Relaxed surfaces of Ta8C6N3 (P-31m)

Miller indices refer to the conventional cell with roughly a = 5.4 Å, c = 15.1 Å. A slab's termination, or an adsorbate's site, needn't be the most stable one. Unless it was free, the lattice is the bulk crystal's, which may come from another functional.

A (0001) slab with C6N3Ta7 beyond the crystal's formula (C24N12Ta31), relaxed in r2SCAN:
67
Lattice="5.4378 0 0 -2.7189 4.7093 0 0 0 42.5926" pbc="T T F"
N 1.812 0 7.587
N -0.906 1.569 7.587
N 1.813 3.14 7.587
Ta 3.623 0 8.465
Ta 0.908 1.572 8.465
Ta -1.811 3.137 8.465
C 0 0 9.865
C 2.719 1.57 9.863
C 0 3.14 9.863
Ta 1.811 0 11.194
Ta -0.906 1.568 11.194
Ta 1.813 3.141 11.194
C 3.629 0 12.447
C 0.904 1.566 12.447
C -1.815 3.143 12.447
Ta 0 0 13.729
Ta 2.719 1.57 13.697
Ta 0 3.14 13.697
C 1.813 0 15.032
C -0.906 1.57 15.032
C 1.813 3.139 15.032
Ta 3.607 0 16.354
Ta 0.915 1.585 16.354
Ta -1.804 3.124 16.354
C 0 0 17.599
C 2.719 1.57 17.605
C 0 3.14 17.605
Ta 1.945 0 18.909
Ta -0.972 1.684 18.909
Ta 1.746 3.025 18.909
N 3.733 0 20.022
N 0.852 1.476 20.022
N -1.867 3.233 20.022
Ta 0 0 21.296
N 1.705 0 22.57
N -0.852 1.476 22.57
N 1.867 3.233 22.57
Ta 3.493 0 23.683
Ta 0.972 1.684 23.683
Ta -1.746 3.025 23.683
C 0 0 24.993
C 2.719 1.57 24.987
C 0 3.14 24.987
Ta 1.831 0 26.238
Ta -0.915 1.585 26.238
Ta 1.804 3.124 26.238
C 3.625 0 27.561
C 0.906 1.57 27.561
C -1.813 3.139 27.561
Ta 0 0 28.863
Ta 2.719 1.57 28.896
Ta 0 3.14 28.896
C 1.809 0 30.146
C -0.904 1.566 30.146
C 1.815 3.143 30.146
Ta 3.627 0 31.399
Ta 0.906 1.568 31.399
Ta -1.813 3.141 31.399
C 0 0 32.727
C 2.719 1.57 32.73
C 0 3.14 32.73
Ta 1.815 0 34.128
Ta -0.908 1.572 34.128
Ta 1.811 3.137 34.128
N 3.626 0 35.005
N 0.906 1.569 35.005
N -1.813 3.14 35.005

A (0001) slab with C4N3Ta6 beyond the crystal's formula (C46N24Ta62), relaxed in r2SCAN:
132
Lattice="5.4378 0 0 0 9.4185 0 0 0 42.5926" pbc="T T F"
N 4.453 1.569 7.618
N 4.546 4.726 7.573
N 1.8 6.278 7.592
N 4.546 7.83 7.573
N 1.831 0.055 7.651
N 1.831 3.082 7.652
Ta 0.772 1.57 8.475
Ta 3.669 3.238 8.479
Ta 0.936 4.68 8.468
Ta 3.599 6.281 8.512
Ta 0.934 7.876 8.47
Ta 3.665 9.322 8.476
C 5.431 0 9.853
C 5.429 3.139 9.852
C 2.719 4.703 9.863
C 0.007 6.278 9.886
C 2.721 7.851 9.862
Ta 4.608 1.566 11.242
Ta 1.764 3.201 11.221
Ta 4.526 4.68 11.178
Ta 1.834 6.277 11.161
Ta 4.529 7.882 11.18
Ta 1.766 9.355 11.218
C 3.627 0.005 12.439
C 0.9 1.564 12.44
C 3.62 3.138 12.44
C 0.916 4.707 12.445
C 3.625 6.275 12.449
C 0.91 7.852 12.444
Ta 2.694 1.565 13.656
Ta 5.431 3.127 13.729
Ta 0.022 6.278 13.675
Ta 2.731 7.866 13.717
Ta 5.432 0.014 13.759
Ta 2.73 4.69 13.75
C 1.812 0.002 15.033
C 4.52 1.571 15.029
C 1.81 3.135 15.031
C 4.537 4.713 15.022
C 1.819 6.279 15.027
C 4.536 7.843 15.022
Ta 3.606 -0.001 16.36
Ta 0.934 1.585 16.354
Ta 3.63 3.124 16.353
Ta 0.884 4.719 16.356
Ta 3.632 6.295 16.356
Ta 0.912 7.824 16.355
C 0.001 0.001 17.598
C 2.722 1.57 17.612
C 0 3.136 17.608
C 2.719 4.708 17.597
C 5.436 6.278 17.608
C 2.721 7.849 17.604
Ta 4.455 1.686 18.914
Ta 1.744 3.021 18.915
Ta 4.669 4.713 18.91
Ta 1.752 6.39 18.903
Ta 4.47 7.729 18.909
Ta 1.938 9.413 18.907
N 3.735 0 20.02
N 0.849 1.477 20.02
N 3.572 3.233 20.023
N 1.014 4.706 20.024
N 3.571 6.186 20.026
N 0.851 7.941 20.024
Ta 0 0 21.296
Ta 2.719 4.709 21.296
N 1.703 0 22.573
N 4.587 1.478 22.569
N 1.867 3.233 22.567
N 4.423 4.712 22.569
N 1.866 6.185 22.57
N 4.589 7.942 22.572
Ta 3.5 0.005 23.685
Ta 0.968 1.689 23.684
Ta 3.686 3.028 23.69
Ta 0.769 4.705 23.683
Ta 3.694 6.397 23.677
Ta 0.983 7.733 23.678
C 5.436 -0.001 24.995
C 2.717 1.57 24.988
C 0.002 3.141 24.984
C 2.719 4.711 24.995
C 0 6.283 24.984
C 2.716 7.848 24.98
Ta 1.832 0.001 26.233
Ta 4.526 1.595 26.237
Ta 1.805 3.123 26.237
Ta 4.554 4.699 26.237
Ta 1.808 6.295 26.239
Ta 4.504 7.834 26.238
C 0.902 1.575 27.57
C 3.619 3.14 27.566
C 0.9 4.705 27.57
C 3.628 6.284 27.561
C 0.918 7.848 27.564
C 3.626 9.417 27.559
Ta 2.708 4.729 28.842
Ta 0.006 9.405 28.834
Ta 2.706 1.552 28.875
Ta 5.416 3.14 28.918
Ta 0.006 6.292 28.863
Ta 2.744 7.853 28.936
C 4.528 1.567 30.148
C 1.813 3.143 30.144
C 4.522 4.711 30.148
C 1.818 6.28 30.153
C 4.537 7.854 30.152
C 1.811 9.414 30.154
Ta 3.672 0.063 31.375
Ta 0.909 1.537 31.413
Ta 3.604 3.142 31.432
Ta 0.912 4.738 31.414
Ta 3.673 6.218 31.372
Ta 0.83 7.852 31.351
C 0.006 0 32.739
C 2.717 1.567 32.73
C 5.431 3.14 32.706
C 2.719 4.715 32.73
C 0.009 6.279 32.741
Ta 1.772 0.096 34.117
Ta 4.503 1.543 34.122
Ta 1.839 3.138 34.08
Ta 4.502 4.739 34.125
Ta 1.769 6.181 34.114
Ta 4.666 7.848 34.118
N 3.607 6.337 34.941
N 3.607 9.363 34.942
N 0.892 1.588 35.019
N 3.638 3.141 35
N 0.892 4.693 35.019
N 0.985 7.85 34.974

A (0001) slab with C4N3Ta7 beyond the crystal's formula (C22N12Ta31), relaxed in r2SCAN:
65
Lattice="5.4378 0 0 -2.7189 4.7093 0 0 0 42.5926" pbc="T T F"
N 1.857 0.077 7.628
N 4.443 1.57 7.628
N 1.857 3.063 7.628
Ta 0.747 1.57 8.489
Ta -1.733 3.278 8.489
Ta 0.986 4.571 8.489
C 0 0 9.863
C 0 3.14 9.861
Ta -0.811 1.568 11.211
Ta 1.766 3.223 11.211
Ta -0.955 4.627 11.211
C 3.628 0.005 12.439
C 0.909 1.565 12.439
C 3.62 3.14 12.439
Ta 2.719 1.57 13.655
Ta 0 3.14 13.742
Ta 0 0 13.773
C 1.82 0.01 15.026
C 4.519 1.571 15.026
C 1.818 3.128 15.026
Ta 3.605 0.006 16.357
Ta 0.922 1.584 16.357
Ta 3.63 3.119 16.357
C 0 0 17.597
C 2.719 1.57 17.615
C 0 3.14 17.607
Ta 1.948 0 18.915
Ta -0.974 1.687 18.915
Ta 1.745 3.022 18.915
N 3.732 0 20.024
N 0.853 1.477 20.024
N -1.866 3.232 20.024
Ta 0 0 21.296
N 1.705 0 22.569
N -0.852 1.477 22.569
N 1.866 3.232 22.569
Ta 3.49 0 23.678
Ta 0.974 1.687 23.678
Ta -1.745 3.022 23.678
C 0 0 24.996
C 2.719 1.57 24.986
C 0 3.14 24.977
Ta -0.911 1.591 26.236
Ta 1.797 3.125 26.236
Ta -0.886 4.703 26.236
C 0.901 1.581 27.567
C -1.8 3.138 27.567
C 0.899 4.699 27.567
Ta 0 0 28.82
Ta 2.719 1.57 28.85
Ta 0 3.14 28.938
C -0.901 1.569 30.154
C 1.81 3.144 30.154
C -0.909 4.705 30.154
Ta 3.674 0.082 31.381
Ta 0.953 1.487 31.381
Ta 3.53 3.141 31.381
C 0 0 32.73
C 2.719 1.57 32.732
Ta 1.733 0.138 34.103
Ta 4.452 1.431 34.103
Ta 1.972 3.14 34.103
N 0.862 1.647 34.964
N -1.724 3.139 34.964
N 0.862 4.633 34.964
